Relaxed structures: Im-3m Li(110) on Pmmn Cu3Al(001)

15 cells of Li(110) on 6 of Cu3Al(001), with [1-12] along [100]; the film is strained by +1.6% and −1.9% in the plane and +0.2% along its normal. The learned potential PET-MAD placed the film on the substrate, for up to three pairs of terminations. DFT then relaxed up to 6 Å on each side of the interface, with the rest of the substrate held and the rest of the film rigid, and the same atoms of each slab alone.

The interface (Al36Cu108Li75), relaxed in r2SCAN+rVV10:
219
Lattice="8.3503 0 0 0 15.2882 0 0 0 38.4" pbc="T T F"
Cu 2.086 1.264 7.557
Cu 6.261 1.264 7.557
Cu 2.086 3.83 7.557
Cu 6.261 3.83 7.557
Cu 2.086 6.36 7.557
Cu 6.261 6.36 7.557
Cu 2.086 8.926 7.557
Cu 6.261 8.926 7.557
Cu 2.086 11.456 7.557
Cu 6.261 11.456 7.557
Cu 2.086 14.022 7.557
Cu 6.261 14.022 7.557
Al 4.174 2.549 8.079
Al 8.349 2.549 8.079
Al 4.174 7.645 8.079
Al 8.349 7.645 8.079
Al 4.174 12.741 8.079
Al 8.349 12.741 8.079
Cu 0 5.094 8.159
Cu 4.175 5.094 8.159
Cu 0 10.19 8.159
Cu 4.175 10.19 8.159
Cu 0 15.286 8.159
Cu 4.175 15.286 8.159
Al 2.089 0 9.7
Al 6.265 0 9.7
Cu 2.088 2.547 9.715
Cu 6.263 2.547 9.715
Al 2.089 5.096 9.7
Al 6.265 5.096 9.7
Cu 2.088 7.643 9.715
Cu 6.263 7.643 9.715
Al 2.089 10.192 9.7
Al 6.265 10.192 9.7
Cu 2.088 12.739 9.715
Cu 6.263 12.739 9.715
Cu 0 1.281 10.406
Cu 4.175 1.281 10.406
Cu -0.001 3.815 10.406
Cu 4.175 3.815 10.406
Cu 0 6.377 10.406
Cu 4.175 6.377 10.406
Cu -0.001 8.911 10.406
Cu 4.175 8.911 10.406
Cu 0 11.474 10.406
Cu 4.175 11.474 10.406
Cu -0.001 14.007 10.406
Cu 4.175 14.007 10.406
Cu 2.088 1.276 11.886
Cu 6.263 1.276 11.886
Cu 2.088 3.819 11.884
Cu 6.263 3.819 11.884
Cu 2.088 6.372 11.886
Cu 6.263 6.372 11.886
Cu 2.088 8.915 11.884
Cu 6.263 8.915 11.884
Cu 2.088 11.468 11.886
Cu 6.263 11.468 11.886
Cu 2.088 14.011 11.884
Cu 6.263 14.011 11.884
Cu 0 0 12.614
Cu 4.175 0 12.614
Al 0 2.548 12.627
Al 4.175 2.548 12.627
Cu 0 5.096 12.614
Cu 4.175 5.096 12.614
Al 0 7.644 12.627
Al 4.175 7.644 12.627
Cu 0 10.192 12.614
Cu 4.175 10.192 12.614
Al 0 12.74 12.627
Al 4.175 12.74 12.627
Al 2.088 0 14.08
Al 6.263 0 14.08
Cu 2.088 2.548 14.093
Cu 6.263 2.548 14.093
Al 2.088 5.096 14.08
Al 6.263 5.096 14.08
Cu 2.088 7.644 14.093
Cu 6.263 7.644 14.093
Al 2.088 10.192 14.08
Al 6.263 10.192 14.08
Cu 2.088 12.74 14.093
Cu 6.263 12.74 14.093
Cu 4.175 1.274 14.839
Cu 4.176 3.83 14.844
Cu 8.347 6.359 14.834
Cu 0 8.922 14.827
Cu 0.004 11.473 14.839
Cu 4.174 11.46 14.85
Cu 4.174 14.008 14.844
Cu 0 1.274 14.866
Cu 8.347 3.816 14.857
Cu 4.175 6.375 14.853
Cu 4.175 8.918 14.854
Cu 0.004 14.022 14.855
Cu 2.079 1.277 16.349
Cu 6.272 1.279 16.348
Cu 2.078 3.816 16.331
Cu 6.264 3.817 16.346
Cu 2.088 6.369 16.308
Cu 6.254 6.369 16.32
Cu 2.094 8.917 16.306
Cu 6.255 8.916 16.306
Cu 2.094 11.473 16.326
Cu 6.265 11.471 16.309
Cu 2.089 14.013 16.346
Cu 6.271 14.013 16.326
Al 4.172 2.555 17.042
Cu 4.169 5.1 17.028
Cu 8.342 5.1 17.032
Al 8.346 7.641 17.02
Cu 0.004 10.193 16.991
Cu 4.179 10.19 17.05
Cu 4.177 15.286 16.988
Al 8.347 2.55 17.125
Al 4.172 7.649 17.113
Al 0.011 12.741 17.081
Al 4.179 12.727 17.077
Cu 0.007 15.285 17.07
Cu 2.087 7.649 18.547
Al 6.262 10.186 18.55
Al 2.06 5.123 18.577
Al 6.26 5.132 18.604
Cu 6.248 7.668 18.562
Al 2.106 10.168 18.564
Cu 2.092 12.708 18.637
Cu 6.286 12.709 18.584
Al 2.058 15.283 18.64
Al 6.307 15.261 18.607
Cu 2.059 2.571 18.655
Cu 6.282 2.559 18.675
Cu 4.187 1.264 19.138
Cu 4.161 3.795 19.2
Cu 8.339 6.432 19.218
Cu -0.001 8.914 19.163
Cu 0.011 11.402 19.226
Cu 4.193 14.052 19.176
Cu 8.346 1.272 19.328
Cu 8.339 3.892 19.3
Cu 4.147 6.331 19.292
Cu 4.181 8.928 19.342
Cu 4.199 11.497 19.298
Cu 0.005 13.953 19.308
Li 2.633 1.555 21.049
Li 5.838 7.232 21.006
Li 2.56 7.602 21.009
Li 5.76 13.3 21.011
Li 2.579 13.639 21.037
Li 5.798 1.159 21.066
Li 5.815 4.049 21.091
Li 2.697 4.506 21.138
Li 2.595 10.701 21.149
Li 5.686 10.29 21.166
Li 0.072 2.743 21.475
Li 0.049 5.72 21.508
Li 8.349 8.969 21.536
Li 8.332 12.147 21.503
Li 0.047 15.122 21.495
Li 4.196 5.893 23.472
Li 4.163 8.937 23.488
Li 4.203 12.005 23.54
Li 4.184 15.061 23.475
Li 4.184 2.828 23.571
Li 1.432 0.873 23.811
Li 6.965 1.758 23.81
Li 1.407 3.913 23.815
Li 6.946 4.788 23.816
Li 1.407 6.984 23.804
Li 6.944 7.851 23.824
Li 1.416 10.06 23.829
Li 6.977 10.92 23.812
Li 1.429 13.102 23.829
Li 6.958 13.989 23.791
Li 5.588 0.789 26.169
Li 2.804 1.808 26.169
Li 0.021 2.827 26.169
Li 5.588 3.846 26.169
Li 2.804 4.865 26.169
Li 0.021 5.885 26.169
Li 5.588 6.904 26.169
Li 2.804 7.923 26.169
Li 0.021 8.942 26.169
Li 5.588 9.961 26.169
Li 2.804 10.981 26.169
Li 0.021 12 26.169
Li 5.588 13.019 26.169
Li 2.804 14.038 26.169
Li 0.021 15.058 26.169
Li 1.42 0.782 28.589
Li 6.987 1.801 28.589
Li 4.203 2.82 28.589
Li 1.42 3.839 28.589
Li 6.987 4.859 28.589
Li 4.203 5.878 28.589
Li 1.42 6.897 28.589
Li 6.987 7.916 28.589
Li 4.203 8.935 28.589
Li 1.42 9.955 28.589
Li 6.987 10.974 28.589
Li 4.203 11.993 28.589
Li 1.42 13.012 28.589
Li 6.987 14.032 28.589
Li 4.203 15.051 28.589
Li 5.589 0.786 30.956
Li 2.806 1.806 30.956
Li 0.022 2.825 30.956
Li 5.589 3.844 30.956
Li 2.806 4.863 30.956
Li 0.022 5.882 30.956
Li 5.589 6.902 30.956
Li 2.806 7.921 30.956
Li 0.022 8.94 30.956
Li 5.589 9.959 30.956
Li 2.806 10.979 30.956
Li 0.022 11.998 30.956
Li 5.589 13.017 30.956
Li 2.806 14.036 30.956
Li 0.022 15.055 30.956

The strained slab of Im-3m Li(110) alone (Li75), relaxed in r2SCAN+rVV10:
75
Lattice="8.3503 0 0 0 15.2882 0 0 0 23.04" pbc="T T F"
Li 5.589 0.788 6.737
Li 2.806 1.807 6.737
Li 0.022 2.827 6.737
Li 5.589 3.846 6.737
Li 2.806 4.865 6.737
Li 0.022 5.884 6.737
Li 5.589 6.903 6.737
Li 2.806 7.923 6.737
Li 0.022 8.942 6.737
Li 5.589 9.961 6.737
Li 2.806 10.98 6.737
Li 0.022 12 6.737
Li 5.589 13.019 6.737
Li 2.806 14.038 6.737
Li 0.022 15.057 6.737
Li 1.418 0.785 9.102
Li 6.985 1.804 9.102
Li 4.202 2.824 9.102
Li 1.418 3.843 9.102
Li 6.985 4.862 9.102
Li 4.202 5.881 9.102
Li 1.418 6.901 9.102
Li 6.985 7.92 9.102
Li 4.202 8.939 9.102
Li 1.418 9.958 9.102
Li 6.985 10.977 9.102
Li 4.202 11.997 9.102
Li 1.418 13.016 9.102
Li 6.985 14.035 9.102
Li 4.202 15.054 9.102
Li 5.588 0.789 11.517
Li 2.805 1.808 11.517
Li 0.021 2.827 11.517
Li 5.588 3.847 11.517
Li 2.805 4.866 11.517
Li 0.021 5.885 11.517
Li 5.588 6.904 11.517
Li 2.805 7.923 11.517
Li 0.021 8.943 11.517
Li 5.588 9.962 11.517
Li 2.805 10.981 11.517
Li 0.021 12 11.517
Li 5.588 13.02 11.517
Li 2.805 14.039 11.517
Li 0.021 15.058 11.517
Li 1.421 0.782 13.937
Li 6.988 1.801 13.937
Li 4.204 2.821 13.937
Li 1.421 3.84 13.937
Li 6.988 4.859 13.937
Li 4.204 5.878 13.937
Li 1.421 6.897 13.937
Li 6.988 7.917 13.937
Li 4.204 8.936 13.937
Li 1.421 9.955 13.937
Li 6.988 10.974 13.937
Li 4.204 11.993 13.937
Li 1.421 13.013 13.937
Li 6.988 14.032 13.937
Li 4.204 15.051 13.937
Li 5.59 0.787 16.303
Li 2.807 1.806 16.303
Li 0.023 2.825 16.303
Li 5.59 3.844 16.303
Li 2.807 4.864 16.303
Li 0.023 5.883 16.303
Li 5.59 6.902 16.303
Li 2.807 7.921 16.303
Li 0.023 8.941 16.303
Li 5.59 9.96 16.303
Li 2.807 10.979 16.303
Li 0.023 11.998 16.303
Li 5.59 13.017 16.303
Li 2.807 14.037 16.303
Li 0.023 15.056 16.303

The interface (Al36Cu108Li75), relaxed in r2SCAN+rVV10:
219
Lattice="8.3503 0 0 0 15.2882 0 0 0 38.4" pbc="T T F"
Al 2.087 5.094 7.535
Al 6.262 5.094 7.535
Al 2.087 10.19 7.535
Al 6.262 10.19 7.535
Al 2.087 15.286 7.535
Al 6.262 15.286 7.535
Cu 2.089 2.546 7.58
Cu 6.264 2.546 7.58
Cu 2.089 7.642 7.58
Cu 6.264 7.642 7.58
Cu 2.089 12.738 7.58
Cu 6.264 12.738 7.58
Cu 0 1.275 8.181
Cu 4.176 1.275 8.181
Cu 0.001 3.814 8.181
Cu 4.176 3.814 8.181
Cu 0 6.371 8.181
Cu 4.176 6.371 8.181
Cu 0.001 8.91 8.181
Cu 4.176 8.91 8.181
Cu 0 11.468 8.181
Cu 4.176 11.468 8.181
Cu 0.001 14.006 8.181
Cu 4.176 14.006 8.181
Cu 2.086 1.273 9.726
Cu 6.261 1.273 9.726
Cu 2.088 3.821 9.726
Cu 6.263 3.821 9.726
Cu 2.086 6.369 9.726
Cu 6.261 6.369 9.726
Cu 2.088 8.917 9.726
Cu 6.263 8.917 9.726
Cu 2.086 11.465 9.726
Cu 6.261 11.465 9.726
Cu 2.088 14.013 9.726
Cu 6.263 14.013 9.726
Cu 0 -0.001 10.412
Cu 4.175 -0.001 10.412
Al -0.001 2.548 10.435
Al 4.175 2.548 10.435
Cu 0 5.095 10.412
Cu 4.175 5.095 10.412
Al -0.001 7.644 10.435
Al 4.175 7.644 10.435
Cu 0 10.191 10.412
Cu 4.175 10.191 10.412
Al -0.001 12.74 10.435
Al 4.175 12.74 10.435
Al 2.087 0 11.92
Al 6.263 0 11.92
Cu 2.088 2.547 11.917
Cu 6.263 2.547 11.917
Al 2.087 5.096 11.92
Al 6.263 5.096 11.92
Cu 2.088 7.643 11.917
Cu 6.263 7.643 11.917
Al 2.087 10.192 11.92
Al 6.263 10.192 11.92
Cu 2.088 12.739 11.917
Cu 6.263 12.739 11.917
Cu 0 1.27 12.652
Cu 4.175 1.27 12.652
Cu 0 3.826 12.652
Cu 4.175 3.826 12.652
Cu 0 6.366 12.652
Cu 4.175 6.366 12.652
Cu 0 8.923 12.652
Cu 4.175 8.923 12.652
Cu 0 11.462 12.652
Cu 4.175 11.462 12.652
Cu 0 14.019 12.652
Cu 4.175 14.019 12.652
Cu 2.088 1.278 14.101
Cu 6.263 1.278 14.101
Cu 2.088 3.818 14.101
Cu 6.263 3.818 14.101
Cu 2.088 6.374 14.101
Cu 6.263 6.374 14.101
Cu 2.088 8.914 14.101
Cu 6.263 8.914 14.101
Cu 2.088 11.47 14.101
Cu 6.263 11.47 14.101
Cu 2.088 14.01 14.101
Cu 6.263 14.01 14.101
Cu 4.176 0.007 14.839
Cu 8.349 5.095 14.846
Cu 4.174 10.182 14.845
Al 4.175 12.735 14.841
Al 8.348 2.545 14.866
Al 4.176 2.559 14.856
Cu 4.175 5.099 14.854
Al 0.001 7.647 14.854
Al 4.174 7.638 14.863
Cu 0.002 10.197 14.857
Al 0.001 12.741 14.886
Cu 8.348 15.285 14.864
Al 2.087 5.098 16.325
Al 6.262 5.094 16.328
Cu 6.262 7.639 16.342
Al 6.271 10.191 16.343
Al 2.073 0 16.359
Al 6.273 0.001 16.367
Cu 2.084 2.557 16.358
Cu 6.263 2.555 16.372
Cu 2.088 7.641 16.351
Al 2.079 10.192 16.354
Cu 2.081 12.738 16.4
Cu 6.269 12.738 16.395
Cu 4.173 1.289 17.038
Cu 4.174 11.449 17.029
Cu 4.175 14.016 17.004
Cu 8.345 1.275 17.108
Cu 4.175 3.838 17.098
Cu 8.348 3.826 17.079
Cu -0.001 6.37 17.063
Cu 4.174 6.364 17.109
Cu 0.002 8.918 17.082
Cu 4.174 8.907 17.076
Cu 0.001 11.459 17.124
Cu 8.348 14.02 17.135
Cu 6.251 6.36 18.546
Cu 6.266 8.875 18.549
Cu 2.064 1.321 18.579
Cu 6.274 1.316 18.61
Cu 2.088 3.863 18.566
Cu 6.255 3.868 18.588
Cu 2.098 6.356 18.552
Cu 2.087 8.876 18.572
Cu 2.066 11.427 18.644
Cu 6.287 11.422 18.623
Cu 2.053 14.03 18.642
Cu 6.29 14.021 18.647
Al 4.174 12.752 19.125
Cu 4.161 15.265 19.117
Cu 4.19 10.23 19.207
Al 4.163 2.506 19.253
Al 0.001 2.604 19.294
Cu 0.002 5.12 19.269
Al 8.347 7.612 19.264
Al 4.18 7.672 19.321
Cu 8.345 10.123 19.339
Al 8.348 12.719 19.332
Cu -0.001 0.05 19.372
Cu 4.167 5.08 19.376
Li 5.841 0.234 20.946
Li 2.467 0.417 20.94
Li 5.955 6.306 21.023
Li 2.368 6.48 21.033
Li 5.924 9.473 20.958
Li 2.45 9.648 20.959
Li 5.954 3.344 21.07
Li 2.409 3.538 21.059
Li 5.945 12.44 21.076
Li 2.384 12.699 21.079
Li 8.341 4.872 21.688
Li 0.023 11.075 21.66
Li 8.303 14.14 21.672
Li 8.348 1.704 21.788
Li 8.344 8.103 21.866
Li 4.167 4.926 23.35
Li 4.19 7.975 23.304
Li 4.145 1.881 23.391
Li 4.161 11.05 23.41
Li 4.179 14.089 23.444
Li 6.856 0.685 23.891
Li 1.408 3.038 23.883
Li 6.905 3.749 23.885
Li 1.425 6.086 23.872
Li 6.899 6.783 23.891
Li 1.489 9.183 23.904
Li 6.905 9.905 23.862
Li 1.409 12.205 23.878
Li 6.931 12.94 23.874
Li 1.438 15.236 23.861
Li 2.757 0.87 26.194
Li 8.324 1.889 26.194
Li 5.541 2.908 26.194
Li 2.757 3.927 26.194
Li 8.324 4.946 26.194
Li 5.541 5.966 26.194
Li 2.757 6.985 26.194
Li 8.324 8.004 26.194
Li 5.541 9.023 26.194
Li 2.757 10.043 26.194
Li 8.324 11.062 26.194
Li 5.541 12.081 26.194
Li 2.757 13.1 26.194
Li 8.324 14.119 26.194
Li 5.541 15.139 26.194
Li 6.94 0.863 28.614
Li 4.157 1.882 28.614
Li 1.373 2.901 28.614
Li 6.94 3.92 28.614
Li 4.157 4.94 28.614
Li 1.373 5.959 28.614
Li 6.94 6.978 28.614
Li 4.157 7.997 28.614
Li 1.373 9.016 28.614
Li 6.94 10.036 28.614
Li 4.157 11.055 28.614
Li 1.373 12.074 28.614
Li 6.94 13.093 28.614
Li 4.157 14.113 28.614
Li 1.373 15.132 28.614
Li 2.759 0.867 30.98
Li 8.326 1.887 30.98
Li 5.543 2.906 30.98
Li 2.759 3.925 30.98
Li 8.326 4.944 30.98
Li 5.543 5.963 30.98
Li 2.759 6.983 30.98
Li 8.326 8.002 30.98
Li 5.543 9.021 30.98
Li 2.759 10.04 30.98
Li 8.326 11.059 30.98
Li 5.543 12.079 30.98
Li 2.759 13.098 30.98
Li 8.326 14.117 30.98
Li 5.543 15.136 30.98
